Relaxed structures from a DFT study of Al on Ga's site at the threading screw (c-type) dislocation in GaN (P63mc)

They can include metastable forms and reference structures, such as a clean host or a free molecule. Learned potentials proposed many of the starting structures, and made any amorphous part.

The defect in the dipole's cell (AlGa335N336), relaxed in r2SCAN:
672
Lattice="17.5781 -19.2567 2.5678 20.6375 19.2567 -2.5087 0 0 10.3674" pbc="T T T"
N 15.379 13.301 -1.39
N 16.966 10.536 -1.337
N 23.313 10.563 -1.304
N 24.895 13.328 -1.293
N 20.138 10.553 -1.242
N 18.544 13.315 -1.188
N 21.72 13.325 -1.161
N 23.29 16.094 -0.991
Ga 13.75 8.699 -0.916
Ga 26.522 8.727 -0.89
N 20.112 16.085 -0.947
Ga 15.346 11.453 -0.798
Ga 15.344 5.95 -0.657
Ga 24.923 5.987 -0.677
Ga 16.941 8.703 -0.682
Ga 23.33 8.728 -0.667
Ga 24.925 11.476 -0.733
Ga 20.135 8.718 -0.597
Ga 18.535 11.461 -0.618
Ga 21.731 11.471 -0.597
Ga 16.932 14.211 -0.571
Ga 18.541 5.964 -0.507
Ga 21.733 5.979 -0.511
Ga 20.125 14.214 -0.459
Ga 23.32 14.222 -0.51
N 4.247 3.24 -0.252
Ga 16.954 3.213 -0.325
Ga 20.144 3.225 -0.275
Ga 23.325 3.244 -0.34
Ga 18.513 16.957 -0.24
Ga 21.701 16.965 -0.225
Ga 12.198 0.461 0.02
Ga 15.385 0.467 -0.007
Ga 18.569 0.47 0.007
Ga 21.739 0.483 0.018
Ga 24.881 0.516 -0.002
N 32.804 3.205 -0.008
N 7.494 3.23 0.058
N 9.263 0.387 0.234
Ga 2.63 2.288 0.23
Ga 23.384 -2.263 0.389
Ga 5.827 2.286 0.352
Ga 34.455 2.258 0.378
N 28.249 -3.17 0.491
Ga 13.826 -2.284 0.481
N 9.052 5.95 0.502
N 31.227 5.961 0.469
Ga 26.564 -2.236 0.626
Ga 31.255 2.23 0.638
N 29.582 3.2 0.636
N 10.62 8.705 0.697
N 29.656 8.728 0.732
Ga 24.981 -5.016 0.788
N 8.947 -3.146 0.774
N 10.739 3.214 0.808
Ga 32.867 5.01 0.842
N 7.429 -5.926 0.917
Ga 12.243 -5.024 0.906
Ga 10.633 -2.244 0.936
Ga 9.05 2.385 0.872
Ga 7.393 5.032 0.872
N 28.067 5.96 0.927
N 12.222 5.945 0.973
N 13.793 8.698 1.04
Ga 10.65 -7.772 1.138
Ga 26.569 -7.782 1.083
N 31.379 -3.166 1.146
N 26.487 8.729 1.066
Ga 28.151 -4.999 1.193
Ga 8.986 7.779 1.15
N 15.391 11.442 1.155
N 24.9 11.496 1.222
N 5.812 -3.164 1.314
N 26.498 3.173 1.343
Ga 29.714 5.012 1.307
N 15.372 5.921 1.3
N 24.905 5.955 1.278
N 16.964 8.688 1.272
N 23.315 8.721 1.287
N 18.553 11.467 1.336
Ga 29.739 -7.789 1.448
Ga 9.063 -4.985 1.361
N 13.801 3.137 1.439
Ga 10.582 5.024 1.391
N 18.552 5.934 1.448
N 21.731 5.948 1.444
N 20.139 8.708 1.357
N 21.725 11.481 1.356
N 16.975 14.229 1.383
N 23.308 14.253 1.445
Ga 7.478 -7.772 1.495
N 34.515 -3.168 1.52
Ga 29.734 -2.207 1.536
Ga 12.163 7.787 1.538
Ga 28.116 7.799 1.541
N 20.137 14.238 1.494
N 16.973 3.166 1.632
N 23.334 3.184 1.617
Ga 13.756 10.537 1.648
Ga 31.327 -5.034 1.685
N 7.161 -0.371 1.662
N 28.248 0.358 1.723
N 20.154 3.179 1.681
Ga 26.523 10.564 1.714
N 18.544 16.995 1.714
N 21.71 17.002 1.729
Ga 5.875 -5.031 1.783
N 4.161 -0.39 1.805
Ga 28.13 2.293 1.844
Ga 26.531 5.055 1.815
Ga 15.347 7.783 1.84
Ga 24.931 7.81 1.847
Ga 15.369 13.257 1.842
Ga 7.395 -2.253 1.887
N 1.018 -0.409 1.853
N 32.868 -0.374 1.861
N 36.06 -0.41 1.923
N 15.414 0.394 1.949
Ga 13.752 5.027 1.869
Ga 16.951 10.528 1.893
Ga 23.333 10.56 1.926
Ga 24.928 13.318 1.935
N 29.539 -0.283 2.048
N 12.251 0.289 1.976
N 18.59 0.418 1.963
N 21.777 0.426 1.976
N 24.98 0.415 1.963
Ga 18.545 7.791 1.998
Ga 21.738 7.806 2.001
Ga 20.139 10.548 1.988
Ga 18.541 13.29 2.041
Ga 12.23 2.219 2.054
Ga 16.95 5.042 2.098
Ga 23.338 5.06 2.085
Ga 21.732 13.303 2.068
N 18.608 -16.024 2.249
Ga 4.247 -2.279 2.186
Ga 32.898 -2.29 2.153
N 2.618 2.351 2.186
Ga 20.146 5.052 2.164
Ga 23.32 16.058 2.236
N 15.393 -16.031 2.302
N 17.018 -2.337 2.279
N 20.21 -2.326 2.264
N 23.415 -2.321 2.348
Ga 8.804 0.343 2.308
Ga 15.381 2.288 2.318
Ga 24.941 2.315 2.286
N 34.441 2.34 2.339
N 5.804 2.38 2.301
Ga 20.124 16.043 2.281
N 13.837 -2.362 2.433
Ga 18.565 2.3 2.399
Ga 21.753 2.309 2.399
N 16.999 -13.291 2.499
N 20.211 -13.285 2.509
N 18.614 -5.071 2.485
N 21.814 -5.062 2.536
N 13.786 -13.297 2.648
N 18.607 -10.55 2.604
N 17.01 -7.814 2.629
N 20.213 -7.807 2.617
N 15.419 -5.081 2.583
N 26.649 -2.335 2.605
Ga 2.597 0.462 2.588
Ga 5.715 0.474 2.583
N 31.231 2.423 2.629
N 23.425 -13.289 2.691
N 15.401 -10.556 2.681
N 21.815 -10.546 2.684
N 25.012 -5.048 2.744
Ga 17.006 -0.454 2.701
Ga 20.185 -0.445 2.705
Ga 23.374 -0.43 2.736
Ga 34.472 0.439 2.69
Ga 31.364 0.545 2.686
Ga 37.649 0.452 2.666
Ga 17.012 -16.975 2.799
N 13.812 -7.818 2.792
N 23.415 -7.799 2.757
Ga 13.846 -0.46 2.752
Ga 26.583 -0.423 2.763
N 8.964 2.27 2.828
N 7.422 5.06 2.826
N 32.847 5.077 2.798
N 12.198 -10.541 2.906
N 25.017 -10.55 2.917
N 12.232 -5.092 2.858
N 10.679 -2.422 2.897
N 26.603 -7.796 3.04
Ga 18.617 -3.202 2.979
Ga 21.805 -3.189 3.018
Ga 4.201 3.212 2.974
Ga 15.414 -14.23 3.121
Ga 18.605 -14.222 3.057
Ga 21.792 -14.22 3.146
N 10.609 -7.773 3.095
Ga 15.444 -3.211 3.066
Ga 10.716 -0.536 3.106
N 9.033 7.768 3.108
Ga 17.015 -11.474 3.234
Ga 20.201 -11.466 3.238
Ga 17.028 -5.963 3.203
Ga 20.21 -5.952 3.183
N 28.203 -5.059 3.152
Ga 25.004 -3.165 3.195
Ga 32.873 3.197 3.219
Ga 15.429 -8.723 3.339
Ga 18.614 -8.714 3.255
Ga 21.798 -8.707 3.323
Ga 23.393 -5.941 3.314
N 9.01 -4.992 3.322
Ga 7.377 3.179 3.27
N 29.633 5.03 3.268
Ga 13.825 -11.475 3.383
Ga 23.385 -11.467 3.402
N 29.786 -7.797 3.405
Ga 13.853 -5.976 3.382
Ga 12.302 -3.241 3.363
N 10.628 4.971 3.353
Ga 24.976 -8.71 3.54
N 7.433 -7.756 3.453
N 29.933 -2.486 3.477
N 12.205 7.753 3.496
N 28.069 7.794 3.499
Ga 12.238 -8.708 3.567
Ga 26.559 -5.949 3.611
N 31.417 -5.086 3.635
N 13.791 10.53 3.604
Ga 10.65 -11.472 3.676
Ga 10.655 -5.935 3.724
N 5.844 -4.981 3.741
Ga 28.195 -3.231 3.718
Ga 8.979 5.926 3.726
Ga 31.29 5.943 3.694
N 26.488 10.564 3.669
N 7.428 -2.172 3.846
N 27.961 2.248 3.8
N 13.797 4.986 3.827
N 26.463 5.041 3.77
N 15.377 7.764 3.796
N 24.896 7.802 3.801
N 16.966 10.536 3.846
N 15.379 13.303 3.794
Ga 9.063 -8.697 3.898
Ga 28.151 -8.713 3.871
Ga 29.631 3.211 3.881
Ga 10.573 8.7 3.924
N 20.138 10.554 3.941
N 23.313 10.563 3.88
N 24.894 13.329 3.891
Ga 29.75 -5.967 4.037
Ga 9.079 -3.166 3.979
N 12.243 2.177 3.999
Ga 10.566 3.138 4
N 23.306 5.04 4.038
N 18.554 7.78 3.951
N 21.725 7.796 3.954
Ga 29.703 8.718 3.959
N 18.542 13.317 3.996
N 21.719 13.325 4.023
Ga 7.477 -5.931 4.144
N 32.983 -2.26 4.103
N 4.253 -2.233 4.142
Ga 29.729 -0.706 4.117
N 16.968 5.012 4.053
N 20.141 5.028 4.117
N 24.875 2.283 4.237
Ga 12.155 5.932 4.199
Ga 28.108 5.971 4.156
N 20.111 16.087 4.237
N 23.289 16.094 4.193
N 15.384 2.247 4.272
Ga 13.75 8.7 4.268
Ga 26.522 8.727 4.294
Ga 31.391 -3.305 4.401
N 18.56 2.265 4.353
N 21.729 2.276 4.352
Ga 15.346 11.455 4.385
Ga 5.894 -3.176 4.538
N 2.64 0.501 4.541
N 5.846 0.535 4.516
Ga 15.345 5.95 4.526
Ga 24.923 5.986 4.507
Ga 16.941 8.704 4.501
Ga 23.33 8.728 4.516
Ga 24.925 11.476 4.45
N 31.305 0.412 4.635
N 34.483 0.479 4.647
N 37.666 0.491 4.621
Ga 26.508 3.252 4.568
Ga 20.135 8.719 4.587
Ga 18.534 11.463 4.566
Ga 21.73 11.471 4.587
Ga 16.93 14.216 4.612
Ga 34.518 -3.225 4.746
N 13.777 -0.509 4.709
N 16.979 -0.491 4.656
N 20.161 -0.482 4.66
N 23.319 -0.477 4.689
N 26.409 -0.475 4.725
Ga 13.744 3.199 4.661
Ga 18.541 5.964 4.676
Ga 21.733 5.979 4.673
Ga 20.125 14.215 4.724
Ga 23.32 14.222 4.674
N 17.003 -16.918 4.756
Ga 23.326 3.244 4.844
N 18.603 -3.227 4.934
Ga 7.505 -0.403 4.901
Ga 28.021 0.503 4.938
N 4.247 3.24 4.932
Ga 16.954 3.213 4.859
Ga 20.144 3.225 4.909
Ga 18.511 16.96 4.945
N 18.603 -14.175 5.012
N 15.395 -3.233 5.023
N 21.81 -3.221 4.975
Ga 4.254 -0.449 5.038
Ga 21.7 16.966 4.959
N 15.403 -14.182 5.076
N 21.801 -14.166 5.099
N 20.215 -5.963 5.138
Ga 1.051 -0.461 5.082
Ga 32.881 -0.501 5.098
Ga 36.078 -0.474 5.148
N 10.464 -0.406 5.087
N 17.006 -11.444 5.188
N 20.209 -11.438 5.192
N 18.611 -8.704 5.209
N 17.007 -5.968 5.157
N 25.023 -3.214 5.156
Ga 12.198 0.461 5.204
Ga 15.385 0.467 5.177
Ga 18.569 0.47 5.191
Ga 21.74 0.483 5.202
Ga 24.883 0.517 5.183
N 7.494 3.23 5.242
N 32.807 3.21 5.178
N 13.804 -11.445 5.338
N 15.405 -8.707 5.293
N 21.817 -8.703 5.278
N 13.797 -5.964 5.338
N 23.424 -5.961 5.271
N 12.168 -3.207 5.326
N 23.412 -11.448 5.357
N 9.263 0.387 5.418
Ga 2.63 2.288 5.414
Ga 15.413 -16.062 5.527
Ga 18.599 -16.051 5.477
N 12.199 -8.703 5.523
N 25.019 -8.715 5.497
Ga 17.009 -2.284 5.508
Ga 20.197 -2.279 5.492
Ga 5.826 2.286 5.536
N 10.607 -11.465 5.633
N 26.625 -5.952 5.57
Ga 23.386 -2.262 5.572
Ga 34.456 2.26 5.564
Ga 17.01 -13.304 5.728
Ga 20.193 -13.296 5.738
N 10.591 -5.936 5.684
Ga 18.612 -5.035 5.715
N 28.259 -3.158 5.679
Ga 13.826 -2.284 5.665
N 9.052 5.95 5.686
N 31.229 5.963 5.652
Ga 18.607 -10.545 5.834
N 28.2 -8.725 5.829
Ga 20.206 -7.787 5.847
Ga 15.427 -5.039 5.813
Ga 21.8 -5.028 5.765
Ga 26.567 -2.236 5.81
Ga 31.257 2.226 5.822
N 29.587 3.206 5.827
Ga 13.83 -13.304 5.875
Ga 23.377 -13.301 5.917
Ga 15.423 -10.549 5.91
Ga 21.794 -10.542 5.913
N 9.02 -8.7 5.855
Ga 17.019 -7.793 5.859
N 10.62 8.705 5.881
N 29.656 8.729 5.916
Ga 13.833 -7.793 6.022
Ga 23.392 -7.784 5.986
N 29.793 -5.95 5.994
Ga 24.982 -5.015 5.972
N 8.947 -3.146 5.958
N 10.739 3.214 5.991
Ga 32.868 5.012 6.027
Ga 24.98 -10.552 6.145
Ga 12.238 -10.547 6.133
N 7.429 -5.926 6.101
Ga 12.243 -5.024 6.09
Ga 10.633 -2.244 6.12
Ga 9.05 2.385 6.055
Ga 7.393 5.032 6.056
N 28.067 5.962 6.111
N 12.222 5.945 6.156
N 13.793 8.698 6.224
N 26.487 8.73 6.25
Ga 10.65 -7.771 6.322
Ga 26.57 -7.78 6.267
N 31.381 -3.161 6.334
Ga 8.986 7.779 6.334
N 15.391 11.442 6.338
Ga 28.155 -4.993 6.376
N 24.9 11.496 6.406
Ga 9.062 -4.985 6.544
N 5.812 -3.164 6.498
N 26.499 3.173 6.525
Ga 29.715 5.016 6.49
N 15.372 5.921 6.484
N 24.905 5.955 6.462
N 16.965 8.688 6.456
N 20.139 8.708 6.54
N 23.315 8.721 6.471
N 18.553 11.466 6.519
N 21.725 11.481 6.54
Ga 29.74 -7.787 6.632
N 13.801 3.137 6.622
Ga 10.582 5.024 6.574
N 18.553 5.933 6.631
N 21.731 5.948 6.628
N 16.975 14.227 6.566
N 23.308 14.253 6.628
Ga 7.478 -7.771 6.679
N 34.511 -3.161 6.704
Ga 29.749 -2.184 6.73
Ga 12.163 7.787 6.721
Ga 28.116 7.8 6.725
N 20.137 14.238 6.678
N 7.16 -0.371 6.846
N 16.973 3.165 6.816
N 23.335 3.183 6.801
Ga 13.756 10.536 6.832
Ga 31.327 -5.031 6.869
N 28.276 0.359 6.917
N 20.155 3.179 6.865
Ga 26.523 10.565 6.897
N 18.545 16.995 6.898
N 21.711 17.002 6.913
Ga 5.875 -5.031 6.966
N 1.015 -0.408 7.037
N 4.16 -0.39 6.989
Ga 28.133 2.295 7.024
Ga 26.532 5.055 6.998
Ga 15.347 7.782 7.024
Ga 24.931 7.81 7.03
Ga 15.369 13.256 7.025
Ga 7.395 -2.253 7.071
N 36.05 -0.408 7.107
N 32.813 -0.347 7.079
N 15.415 0.394 7.133
N 18.591 0.418 7.147
N 24.987 0.414 7.147
Ga 13.752 5.027 7.053
Ga 16.951 10.527 7.077
Ga 23.334 10.56 7.109
Ga 24.928 13.318 7.119
N 29.606 -0.238 7.241
N 12.251 0.289 7.159
N 21.779 0.425 7.16
Ga 12.23 2.219 7.238
Ga 18.545 7.791 7.181
Ga 21.738 7.805 7.185
Ga 20.139 10.548 7.172
Ga 18.541 13.289 7.225
Ga 32.896 -2.277 7.338
Ga 16.95 5.041 7.282
Ga 20.146 5.051 7.348
Ga 23.339 5.06 7.269
Ga 21.732 13.303 7.252
N 18.608 -16.024 7.432
Ga 4.246 -2.279 7.37
N 20.211 -2.326 7.448
N 2.617 2.351 7.37
Ga 23.32 16.058 7.419
N 15.394 -16.031 7.484
N 17.018 -2.337 7.463
N 23.415 -2.321 7.531
Ga 8.804 0.343 7.492
Ga 15.381 2.287 7.502
Ga 24.944 2.314 7.471
N 34.443 2.343 7.522
N 5.803 2.38 7.485
Ga 20.125 16.043 7.464
N 13.837 -2.362 7.617
Ga 18.565 2.3 7.582
Ga 21.754 2.309 7.583
N 16.999 -13.291 7.683
N 20.211 -13.285 7.692
N 18.614 -5.071 7.669
N 21.814 -5.062 7.72
N 13.787 -13.295 7.833
N 18.607 -10.55 7.788
N 17.01 -7.814 7.812
N 20.213 -7.807 7.8
N 15.419 -5.081 7.767
N 26.649 -2.34 7.788
Ga 2.595 0.462 7.772
Ga 5.714 0.474 7.767
Ga 37.644 0.453 7.85
N 31.246 2.368 7.805
N 23.425 -13.289 7.874
N 15.401 -10.555 7.865
N 21.815 -10.546 7.867
N 23.415 -7.8 7.941
N 25.012 -5.049 7.928
Ga 13.846 -0.46 7.936
Ga 17.007 -0.454 7.884
Ga 20.186 -0.445 7.889
Ga 23.377 -0.431 7.919
Ga 26.591 -0.428 7.945
Ga 34.456 0.442 7.87
Al 31.337 0.551 7.89
Ga 17.012 -16.975 7.983
N 13.812 -7.817 7.976
N 12.232 -5.092 8.042
N 8.964 2.27 8.011
N 7.422 5.06 8.009
N 32.844 5.07 7.983
N 25.017 -10.55 8.101
N 12.199 -10.54 8.089
N 10.679 -2.422 8.08
Ga 18.605 -14.222 8.241
N 26.603 -7.797 8.223
Ga 15.444 -3.211 8.25
Ga 18.617 -3.202 8.163
Ga 21.805 -3.189 8.201
Ga 4.2 3.212 8.158
Ga 15.415 -14.23 8.305
Ga 21.792 -14.22 8.329
N 10.609 -7.773 8.279
N 28.202 -5.063 8.334
Ga 10.716 -0.535 8.289
N 9.032 7.767 8.292
Ga 17.015 -11.473 8.418
Ga 20.201 -11.466 8.422
Ga 18.614 -8.714 8.439
Ga 17.028 -5.962 8.387
Ga 20.21 -5.952 8.367
Ga 25.003 -3.165 8.379
Ga 32.864 3.186 8.394
Ga 15.43 -8.723 8.523
Ga 21.798 -8.707 8.507
Ga 23.393 -5.941 8.497
N 9.01 -4.992 8.505
Ga 12.302 -3.241 8.546
Ga 7.377 3.179 8.454
N 10.627 4.971 8.537
N 29.634 5.026 8.452
Ga 13.826 -11.475 8.567
Ga 23.385 -11.468 8.586
N 7.433 -7.755 8.637
N 29.786 -7.798 8.589
Ga 13.853 -5.976 8.565
Ga 24.976 -8.711 8.723
N 29.926 -2.484 8.667
N 12.205 7.753 8.68
N 28.069 7.793 8.683
Ga 12.239 -8.707 8.75
Ga 26.559 -5.951 8.794
N 31.416 -5.088 8.818
N 13.791 10.529 8.788
Ga 10.65 -11.47 8.86
Ga 10.655 -5.935 8.908
N 5.844 -4.981 8.925
Ga 28.191 -3.236 8.898
Ga 8.979 5.926 8.91
Ga 31.29 5.94 8.878
N 26.488 10.563 8.853
N 7.428 -2.172 9.03
N 27.953 2.25 8.98
N 13.797 4.986 9.01
N 26.463 5.041 8.953
N 15.377 7.764 8.98
N 24.896 7.802 8.985
Ga 9.063 -8.697 9.082
Ga 28.151 -8.713 9.055
Ga 29.628 3.206 9.058
N 18.554 7.78 9.135
N 21.725 7.796 9.138
Ga 10.573 8.7 9.108
Ga 29.703 8.717 9.143
Ga 29.749 -5.969 9.22
Ga 9.079 -3.166 9.162
N 12.242 2.177 9.183
Ga 10.566 3.138 9.184
N 16.968 5.012 9.237
N 23.306 5.04 9.222
Ga 7.478 -5.931 9.328
N 32.986 -2.267 9.284
N 4.253 -2.233 9.326
Ga 29.732 -0.707 9.327
N 20.141 5.028 9.301
Ga 28.108 5.969 9.34
N 24.874 2.283 9.422
Ga 12.154 5.932 9.383
N 15.384 2.247 9.456
N 18.56 2.265 9.536
N 21.728 2.276 9.536
Ga 31.391 -3.307 9.581
Ga 5.894 -3.176 9.722
N 2.641 0.501 9.724
N 5.847 0.535 9.699
N 16.979 -0.491 9.839
N 20.16 -0.482 9.843
N 31.316 0.415 9.775
N 34.49 0.482 9.825
N 37.667 0.491 9.804
Ga 13.743 3.199 9.845
Ga 26.506 3.255 9.753
N 17.003 -16.917 9.94
Ga 34.521 -3.229 9.93
N 13.777 -0.509 9.893
N 23.317 -0.477 9.872
N 26.403 -0.479 9.903
N 18.602 -3.227 10.118
Ga 7.505 -0.403 10.084
Ga 28.009 0.511 10.111
N 18.603 -14.175 10.195
N 15.394 -3.233 10.207
N 21.808 -3.221 10.158
Ga 4.255 -0.449 10.222
N 15.403 -14.183 10.26
N 21.801 -14.166 10.283
N 17.007 -5.968 10.341
N 20.215 -5.964 10.321
N 25.021 -3.215 10.34
Ga 1.052 -0.46 10.265
Ga 32.885 -0.503 10.256
Ga 36.079 -0.474 10.33
N 10.464 -0.406 10.27
N 17.006 -11.444 10.372
N 20.209 -11.438 10.375
N 18.611 -8.704 10.392
N 13.802 -11.447 10.522
N 23.412 -11.448 10.54
N 15.405 -8.707 10.477
N 21.817 -8.703 10.461
N 13.797 -5.964 10.522
N 23.423 -5.962 10.454
N 12.168 -3.207 10.51
Ga 15.413 -16.062 10.712
Ga 18.599 -16.051 10.66
N 12.199 -8.704 10.707
N 25.018 -8.716 10.68
Ga 17.009 -2.285 10.691
Ga 20.197 -2.279 10.675
N 10.607 -11.467 10.817
N 26.622 -5.956 10.753
Ga 17.009 -13.304 10.912
Ga 20.193 -13.296 10.921
N 10.591 -5.936 10.867
Ga 18.612 -5.035 10.899
Ga 21.8 -5.028 10.949
Ga 18.607 -10.545 11.018
N 9.02 -8.701 11.038
N 28.199 -8.726 11.013
Ga 17.018 -7.793 11.043
Ga 20.205 -7.788 11.03
Ga 15.427 -5.039 10.997
Ga 13.828 -13.308 11.058
Ga 23.377 -13.302 11.1
Ga 15.422 -10.55 11.094
Ga 21.793 -10.543 11.096
Ga 13.832 -7.793 11.206
Ga 23.392 -7.785 11.169
N 29.792 -5.953 11.178
Ga 24.979 -10.553 11.328
Ga 12.237 -10.548 11.316
